Relaxed point defects in Y4Pt2N (Fd-3m)

Each is one defect in a periodic cell, named by the atoms that it adds and removes. Nearby atoms may have rearranged, and its site needn't be the most stable one. Unless it was free, the lattice is the bulk crystal's, which may come from another functional.

One interstitial He atom (HeN8Pt16Y32), relaxed in PBEsol with the lattice free:
57
Lattice="-6.5201 0.0065 6.5164 0.0582 -0.0203 13.091 -13.0737 13.111 13.0124" pbc="T T T"
Y -1.613 0.741 4.864
Pt -3.82 0.476 6.832
Pt -6.046 2.704 6.959
Pt -6.132 0.495 9.185
Pt -3.716 2.899 9.28
Y -3.347 0.109 9.615
Y -6.517 3.299 9.763
Y -9.645 6.412 9.889
Pt -9.317 3.621 10.194
Pt -6.846 6.092 10.385
Y -11.382 8.168 12.249
Y -4.853 1.679 12.277
Pt -6.94 3.871 12.582
Pt -9.135 6.081 12.676
N -6.514 0.063 13.02
Y -9.76 3.292 13
N -13.007 6.524 13.038
Y -11.379 10.562 14.631
Y -2.442 1.571 14.672
Y -7.242 1.696 14.666
Y -4.834 4.009 14.685
Y -11.372 5.806 14.661
Y -13.792 8.153 14.655
Y -8.999 8.2 14.666
Y -8.111 4.93 15.543
Y -14.548 11.407 15.607
N -6.478 3.262 16.308
N -9.712 6.57 16.318
N -12.986 9.829 16.321
Y -11.368 8.203 17.026
Y -4.837 1.588 17.076
Y -8.118 2.492 17.934
Y -10.495 4.93 17.928
Y -5.739 4.862 17.948
Y -8.083 7.278 17.948
Y -14.628 9.049 17.941
Y -17.027 11.429 17.866
Y -12.218 11.488 17.934
N -16.269 9.826 19.549
N -9.734 3.273 19.554
Y -12.859 6.67 19.695
Pt -12.525 9.503 20.065
Pt -10.069 7.007 20.17
Y -8.097 4.862 20.305
Y -14.666 11.479 20.286
Pt -12.39 7.014 22.478
Pt -10.178 9.078 22.47
Y -13.006 9.833 22.851
Pt -13.638 12.635 23.163
Pt -15.81 10.412 23.27
Pt -15.906 12.7 25.315
Pt -13.433 10.189 25.688
Y -13.101 12.984 25.974
Y -16.243 9.806 26.074
He -16.254 11.326 27.581
Y -18.026 12.436 27.655
N -16.29 13.038 29.292
